Relaxed surfaces of LuC (Fm-3m)

Miller indices refer to the conventional cell with roughly a = 4.9 Å. A slab's termination, or an adsorbate's site, needn't be the most stable one. Unless it was free, the lattice is the bulk crystal's, which may come from another functional.

A (331) slab (28 C and 28 Lu atoms), relaxed in r2SCAN:
56
Lattice="6.8948 0 0 1.7237 7.5134 0 0 0 30.8988" pbc="T T F"
Lu 4.055 5.845 7.435
Lu 1.721 7.488 8.314
C 2.089 5.364 8.559
C 2.23 0.473 8.738
C 5.101 4.819 8.881
C 3.543 0.416 8.977
C 4.83 0.329 9.278
Lu 1.856 2.977 9.269
Lu 5.171 2.724 9.447
Lu 6.877 5.491 10.271
Lu 3.499 5.461 10.5
C 7.012 3.023 10.725
C 3.45 3.1 10.907
Lu 3.454 0.806 11.63
Lu 6.883 0.83 11.708
C 1.704 5.956 11.964
C 5.224 5.961 12.036
Lu 1.725 3.547 12.598
Lu 5.173 3.558 12.636
C 1.728 1.181 13.186
C 5.168 1.192 13.186
Lu 6.897 6.321 13.734
Lu 3.452 6.327 13.754
C 6.904 3.945 14.311
C 3.448 3.967 14.312
Lu 3.445 1.582 14.888
Lu 6.892 1.582 14.894
C 1.721 6.724 15.436
C 5.174 6.721 15.463
Lu 1.726 4.349 16.011
Lu 5.174 4.35 16.005
C 1.723 1.964 16.587
C 5.162 1.987 16.588
Lu 3.442 7.118 17.144
Lu 6.892 7.124 17.165
C 6.898 4.74 17.713
C 3.443 4.751 17.713
Lu 3.446 2.385 18.301
Lu 6.893 2.374 18.262
C 5.191 7.489 18.935
C 8.566 7.484 18.863
Lu 5.183 5.102 19.19
Lu 1.717 5.125 19.268
C 1.721 2.832 19.992
C 5.054 2.909 20.174
Lu 1.672 0.471 20.398
Lu 5.189 0.44 20.628
Lu 6.895 3.207 21.452
Lu 3.315 2.955 21.63
C 7.236 5.602 21.621
C 1.628 5.516 21.921
C 6.965 1.112 22.018
C 2.942 5.459 22.16
C 3.082 0.568 22.34
Lu 5.173 5.957 22.585
Lu 1.116 0.087 23.464

A (331) slab (14 C and 14 Lu atoms), relaxed in r2SCAN with the first 12 atoms held:
28
Lattice="3.4474 0 0 1.7237 7.5134 0 0 0 30.3396" pbc="T T F"
Lu 1.724 3.559 12.094
C 1.724 1.186 12.653
Lu 3.447 6.327 13.212
C 3.447 3.954 13.772
Lu 3.447 1.582 14.331
C 1.724 6.723 14.89
Lu 1.724 4.35 15.449
C 1.724 1.977 16.009
Lu 3.447 7.118 16.568
C 3.447 4.745 17.127
Lu 3.447 2.373 17.686
C 0 0 18.246
Lu 1.725 7.313 7.719
C 1.725 5.194 8.425
Lu 1.724 2.863 8.879
C 1.725 0.448 9.013
Lu 3.448 5.53 9.917
C 3.448 3.141 10.373
Lu 3.447 0.806 10.932
C 1.726 5.953 11.547
Lu 1.724 5.193 18.729
C 1.723 2.784 19.581
Lu 1.724 0.3 19.944
C 1.724 3.576 20.62
C 3.448 5.503 20.564
C 3.447 0.494 21.494
Lu 3.448 2.647 21.81
Lu 1.724 5.759 21.967

A (331) slab (42 C and 42 Lu atoms), relaxed in r2SCAN with the first 42 atoms held:
84
Lattice="7.7086 0 0 -2.3126 10.0804 0 0 0 31.4581" pbc="T T F"
Lu 3.083 2.476 12.094
Lu 2.313 5.836 12.094
Lu 1.542 9.196 12.094
C 0.771 1.945 12.653
C 0 5.305 12.653
C -0.771 8.666 12.653
Lu 6.167 1.415 13.212
Lu 5.396 4.775 13.212
Lu 4.625 8.135 13.212
C 3.854 0.884 13.772
C 3.083 4.244 13.772
C 2.313 7.604 13.772
Lu 1.542 0.354 14.331
Lu 0.771 3.714 14.331
Lu 0 7.074 14.331
C 6.167 3.183 14.89
C 5.396 6.543 14.89
C 4.625 9.904 14.89
Lu 3.854 2.653 15.449
Lu 3.083 6.013 15.449
Lu 2.313 9.373 15.449
C 1.542 2.122 16.009
C 0.771 5.482 16.009
C 0 8.842 16.009
Lu 6.938 1.592 16.568
Lu 6.167 4.952 16.568
Lu 5.396 8.312 16.568
C 4.625 1.061 17.127
C 3.854 4.421 17.127
C 3.083 7.781 17.127
Lu 2.313 0.531 17.686
Lu 1.542 3.891 17.686
Lu 0.771 7.251 17.686
C 0 0 18.246
C -0.771 3.36 18.246
C -1.542 6.72 18.246
Lu 4.625 2.83 18.805
Lu 3.854 6.19 18.805
Lu 3.083 9.55 18.805
C 2.313 2.299 19.364
C 1.542 5.659 19.364
C 0.771 9.019 19.364
Lu 5.245 9.98 7.726
Lu -0.367 6.471 8.052
C 3.176 9.523 8.336
Lu 2.146 2.262 8.807
Lu 0.97 9.121 8.79
C -1.332 8.348 8.921
C 0.097 1.626 9.194
C 6.517 5.183 9.448
C 1.832 5.643 9.683
C 1.541 6.948 9.69
Lu 3.966 7.927 9.811
Lu 5.477 1.182 9.912
C 2.127 4.357 9.864
Lu 4.543 4.573 10.051
C 3.086 0.781 10.246
Lu -0.109 3.565 10.839
Lu 0.794 0.159 10.962
Lu -0.847 6.876 11.049
C 5.335 2.969 11.479
C 4.55 6.354 11.51
C 3.86 9.629 11.473
Lu -0.018 1.839 19.739
Lu -0.772 5.215 19.827
Lu -1.55 8.467 19.771
C 5.452 1.349 20.473
C 4.581 4.384 20.533
Lu 3.216 0.724 20.848
Lu 1.495 7.411 20.827
Lu 2.077 3.922 20.96
C 3.869 8.162 20.973
C 4.374 5.041 21.612
C -0.696 6.961 21.71
Lu 6.59 0.123 21.997
C 0.25 2.615 22.052
Lu 5.512 2.834 22.202
C -0.673 8.16 22.274
C 2.984 8.372 22.281
Lu 4.834 7.027 22.607
C -0.854 9.408 22.757
C 3.848 1.396 23.157
Lu 1.586 1.54 23.501
Lu 1.5 9.321 23.66

A (311) slab (22 C and 22 Lu atoms), relaxed in r2SCAN:
44
Lattice="3.4474 0 0 0 11.4338 0 0 0 31.4098" pbc="T T F"
Lu 1.724 2.657 7.991
Lu 0 8.463 8.386
C 1.724 9.804 8.948
C 0 3.726 9.04
C 0 2.295 9.42
Lu 0 11.341 9.733
Lu 1.724 5.578 9.872
C 1.724 1.644 10.153
C 0 7.176 10.285
Lu 1.724 8.777 11.204
Lu 0 3.192 11.505
C 0 10.414 11.912
C 1.724 4.691 11.991
Lu 1.724 0.493 12.727
Lu 0 6.239 12.735
C 0 2.02 13.493
C 1.724 7.779 13.455
Lu 0 9.365 14.168
Lu 1.724 3.643 14.286
C 1.724 10.894 14.931
C 0 5.2 14.986
Lu 0 1.039 15.705
Lu 1.724 6.756 15.705
C 0 8.313 16.423
C 1.724 2.619 16.479
Lu 1.724 9.87 17.124
Lu 0 4.148 17.241
C 0 0.059 17.917
C 1.724 5.733 17.954
Lu 1.724 1.586 18.683
Lu 0 7.274 18.675
C 1.724 8.822 19.419
C 0 3.099 19.497
Lu 0 10.32 19.904
Lu 1.724 4.736 20.206
C 0 6.337 21.124
C 1.724 0.434 21.256
Lu 1.724 7.934 21.538
Lu 0 2.172 21.677
C 0 11.217 21.99
C 0 9.787 22.37
C 1.724 3.708 22.462
Lu 0 5.05 23.024
Lu 1.724 10.856 23.419
